Relaxed structures: P-4m2 HgCdTe2(100) [zincblende (110)] on I4/mmm Ca4As2O(001)

2 cells of HgCdTe2(100) on 3 of Ca4As2O(001), with [010] along [010]; the film is strained by +3.7% and −1.7% in the plane and −1.4% along its normal. The learned potential PET-MAD placed the film on the substrate, for up to three pairs of terminations. DFT then relaxed up to 6 Å on each side of the interface, with the rest of the substrate held and the rest of the film rigid, and the same atoms of each slab alone.

The interface (18 As, 36 Ca, 10 Cd, 10 Hg, 9 O and 20 Te atoms), relaxed in r2SCAN+rVV10:
103
Lattice="4.5304 0 0 0 13.591 0 0 0 57.6" pbc="T T F"
Ca 0.002 0.004 7.027
Ca 0.002 4.535 7.027
Ca 0.002 9.065 7.027
As 2.263 2.263 7.433
As 2.263 6.793 7.433
As 2.263 11.324 7.433
Ca 2.263 0 9.545
O 4.53 -0.001 9.498
Ca 4.527 2.265 9.548
Ca 2.263 4.53 9.545
O 4.53 4.529 9.498
Ca 4.527 6.795 9.548
Ca 2.263 9.061 9.545
O 4.53 9.06 9.498
Ca 4.527 11.326 9.548
As 2.265 2.265 11.646
As 2.265 6.795 11.646
As 2.265 11.326 11.646
Ca 0 0 12.175
Ca 0 4.53 12.175
Ca 0 9.061 12.175
Ca 2.265 2.265 14.591
Ca 2.265 6.795 14.591
Ca 2.265 11.326 14.591
As 0 0 15.12
As 0 4.53 15.12
As 0 9.061 15.12
Ca 2.265 0 17.222
Ca 0 2.265 17.222
O 2.265 2.265 17.222
Ca 2.265 4.53 17.222
Ca 0 6.795 17.222
O 2.265 6.795 17.222
Ca 2.265 9.061 17.222
Ca 0 11.326 17.222
O 2.265 11.326 17.222
As 0 0 19.325
As 0 4.53 19.325
As 0 9.061 19.325
Ca 2.265 2.265 19.854
Ca 2.265 6.795 19.854
Ca 2.265 11.326 19.854
Ca 0 0 22.27
Ca 0 4.53 22.27
Ca 0 9.061 22.27
As 2.265 2.265 22.799
As 2.265 6.795 22.799
As 2.265 11.326 22.799
O 0 4.536 24.846
Ca 0 6.814 24.8
Ca 2.265 9.029 24.847
O 0 9.057 24.77
Ca 0 2.284 24.947
Ca 2.266 4.573 24.871
Ca 0 11.292 24.939
Ca 2.266 13.567 24.948
O 0 0.001 25.044
As 2.265 6.846 26.889
As 2.264 11.155 26.985
As 2.266 2.313 27.096
Ca 0.001 4.772 27.404
Ca 0 8.883 27.51
Ca 0.003 0.051 27.568
Cd 2.266 3.348 29.653
Cd 2.259 10.868 29.715
Te 0.002 4.941 30.348
Te 4.524 12.345 30.313
Te 2.269 8.852 31.955
Te 2.273 2.006 32.202
Hg 0.006 7.159 32.285
Hg 0.01 0.5 32.563
Cd 2.265 3.637 34.484
Te 4.528 5.327 34.486
Cd 2.265 10.433 34.484
Te 4.528 12.123 34.486
Hg 0.003 0.239 36.758
Te 2.266 1.957 36.757
Hg 0.003 7.035 36.758
Te 2.266 8.753 36.757
Cd 2.265 3.637 39.03
Te 4.528 5.327 39.032
Cd 2.265 10.433 39.03
Te 4.528 12.123 39.032
Hg 0.003 0.239 41.304
Te 2.266 1.957 41.304
Hg 0.003 7.035 41.304
Te 2.266 8.753 41.304
Cd 2.265 3.637 43.577
Te 4.528 5.327 43.579
Cd 2.265 10.433 43.577
Te 4.528 12.123 43.579
Hg 0.003 0.239 45.851
Te 2.266 1.957 45.85
Hg 0.003 7.035 45.851
Te 2.266 8.753 45.85
Te 4.525 5.282 48.107
Te 4.525 12.078 48.107
Cd 2.261 3.57 48.2
Cd 2.261 10.365 48.2
Hg 0.003 0.69 49.784
Hg 0.003 7.486 49.784
Te 2.267 2.062 50.591
Te 2.267 8.857 50.591

The strained slab of P-4m2 HgCdTe2(100) [zincblende (110)] alone (10 Cd, 10 Hg and 20 Te atoms), relaxed in r2SCAN+rVV10:
40
Lattice="4.5304 0 0 0 13.591 0 0 0 34.56" pbc="T T F"
Te 4.518 12.226 6.849
Te 4.518 5.431 6.851
Cd 2.251 4.067 7.694
Cd 2.251 10.863 7.693
Hg 0 0.133 9.213
Hg 0 6.926 9.214
Te 2.26 1.879 9.391
Te 2.26 8.675 9.392
Cd 2.261 3.645 11.603
Te 4.525 5.335 11.605
Cd 2.261 10.44 11.603
Te 4.525 12.13 11.605
Hg 4.529 0.247 13.878
Te 2.262 1.965 13.877
Hg 4.529 7.042 13.878
Te 2.262 8.76 13.877
Cd 2.261 3.645 16.15
Te 4.525 5.335 16.152
Cd 2.261 10.44 16.15
Te 4.525 12.13 16.152
Hg 4.529 0.247 18.424
Te 2.262 1.965 18.423
Hg 4.529 7.042 18.424
Te 2.262 8.76 18.423
Cd 2.261 3.645 20.696
Te 4.525 5.335 20.698
Cd 2.261 10.44 20.696
Te 4.525 12.13 20.698
Hg 4.529 0.247 22.97
Te 2.262 1.965 22.97
Hg 4.529 7.042 22.97
Te 2.262 8.76 22.97
Te 4.521 5.29 25.226
Te 4.521 12.085 25.226
Cd 2.258 3.577 25.319
Cd 2.258 10.373 25.319
Hg 4.53 0.698 26.903
Hg 4.53 7.493 26.903
Te 2.263 2.07 27.711
Te 2.263 8.865 27.711

The interface (18 As, 36 Ca, 10 Cd, 10 Hg, 9 O and 20 Te atoms), relaxed in r2SCAN+rVV10:
103
Lattice="4.5304 0 0 0 13.591 0 0 0 57.6" pbc="T T F"
Ca 0.002 0.004 7.02
Ca 0.002 4.535 7.02
Ca 0.002 9.065 7.02
As 2.263 2.263 7.426
As 2.263 6.793 7.426
As 2.263 11.324 7.426
Ca 2.263 0 9.538
O 4.53 -0.001 9.491
Ca 4.527 2.265 9.541
Ca 2.263 4.53 9.538
O 4.53 4.529 9.491
Ca 4.527 6.795 9.541
Ca 2.263 9.061 9.538
O 4.53 9.06 9.491
Ca 4.527 11.326 9.541
As 2.265 2.265 11.639
As 2.265 6.795 11.639
As 2.265 11.326 11.639
Ca 0 0 12.168
Ca 0 4.53 12.168
Ca 0 9.061 12.168
Ca 2.265 2.265 14.583
Ca 2.265 6.795 14.583
Ca 2.265 11.326 14.583
As 0 0 15.113
As 0 4.53 15.113
As 0 9.061 15.113
Ca 2.265 0 17.215
Ca 0 2.265 17.215
O 2.265 2.265 17.215
Ca 2.265 4.53 17.215
Ca 0 6.795 17.215
O 2.265 6.795 17.215
Ca 2.265 9.061 17.215
Ca 0 11.326 17.215
O 2.265 11.326 17.215
As 0 0 19.318
As 0 4.53 19.318
As 0 9.061 19.318
Ca 2.265 2.265 19.847
Ca 2.265 6.795 19.847
Ca 2.265 11.326 19.847
Ca 0 0 22.262
Ca 0 4.53 22.262
Ca 0 9.061 22.262
As 2.265 2.265 22.792
As 2.265 6.795 22.792
As 2.265 11.326 22.792
O 0 13.589 24.625
O 0 9.069 24.847
Ca 2.265 9.128 24.848
Ca 0 11.365 24.805
Ca 2.265 13.546 24.849
Ca 4.53 2.202 24.945
Ca 2.266 4.488 24.919
Ca 4.53 6.816 24.919
O 0 4.53 25.046
As 2.265 11.381 26.893
As 2.264 2.079 26.965
As 2.266 6.858 27.08
Ca 0.002 9.252 27.374
Ca 0.005 4.596 27.55
Ca 0 13.313 27.772
Hg 2.256 1.705 29.634
Hg 2.266 7.949 29.596
Te 4.521 3.276 30.273
Te 0.001 9.64 30.278
Te 2.272 13.438 31.939
Te 2.27 6.606 32.172
Cd 0.008 11.728 32.224
Cd 0.005 5.04 32.421
Hg 2.275 1.452 34.464
Te 0.008 3.171 34.464
Hg 2.275 8.248 34.464
Te 0.008 9.966 34.464
Cd 0.007 4.851 36.737
Te 2.27 6.54 36.739
Cd 0.007 11.646 36.737
Te 2.27 13.336 36.739
Hg 2.275 1.452 39.011
Te 0.008 3.171 39.01
Hg 2.275 8.248 39.011
Te 0.008 9.966 39.01
Cd 0.007 4.851 41.283
Te 2.27 6.54 41.285
Cd 0.007 11.646 41.283
Te 2.27 13.336 41.285
Hg 2.275 1.452 43.557
Te 0.008 3.171 43.556
Hg 2.275 8.248 43.557
Te 0.008 9.966 43.556
Cd 0.007 4.851 45.83
Te 2.27 6.54 45.831
Cd 0.007 11.646 45.83
Te 2.27 13.336 45.831
Te 0.008 3.088 48.049
Te 0.008 9.884 48.049
Hg 2.278 1.338 48.229
Hg 2.278 8.133 48.229
Cd 4.527 5.278 49.747
Cd 4.527 12.073 49.747
Te 2.263 6.641 50.592
Te 2.263 13.436 50.592

The strained slab of P-4m2 HgCdTe2(100) [zincblende (110)] alone (10 Cd, 10 Hg and 20 Te atoms), relaxed in r2SCAN+rVV10:
40
Lattice="4.5304 0 0 0 13.591 0 0 0 34.56" pbc="T T F"
Te 0.012 3.261 6.861
Te 0.011 10.058 6.862
Hg 2.277 1.922 7.69
Hg 2.277 8.719 7.691
Cd 0.008 4.789 9.219
Cd 0.007 11.585 9.219
Te 2.273 6.499 9.35
Te 2.273 13.294 9.351
Hg 2.278 1.46 11.583
Te 0.011 3.178 11.583
Hg 2.278 8.256 11.583
Te 0.011 9.974 11.583
Cd 0.01 4.858 13.856
Te 2.273 6.548 13.857
Cd 0.01 11.654 13.856
Te 2.273 13.344 13.857
Hg 2.278 1.46 16.13
Te 0.011 3.178 16.129
Hg 2.278 8.256 16.13
Te 0.011 9.974 16.129
Cd 0.01 4.858 18.402
Te 2.273 6.548 18.404
Cd 0.01 11.654 18.402
Te 2.273 13.344 18.404
Hg 2.278 1.46 20.676
Te 0.011 3.178 20.675
Hg 2.278 8.256 20.676
Te 0.011 9.974 20.675
Cd 0.01 4.858 22.949
Cd 0.01 11.654 22.949
Te 2.273 6.548 22.95
Te 2.273 13.344 22.95
Te 0.011 3.096 25.168
Te 0.011 9.891 25.168
Hg 2.281 1.345 25.348
Hg 2.281 8.141 25.348
Cd 0 5.285 26.866
Cd 0 12.081 26.866
Te 2.266 6.648 27.711
Te 2.266 13.444 27.711
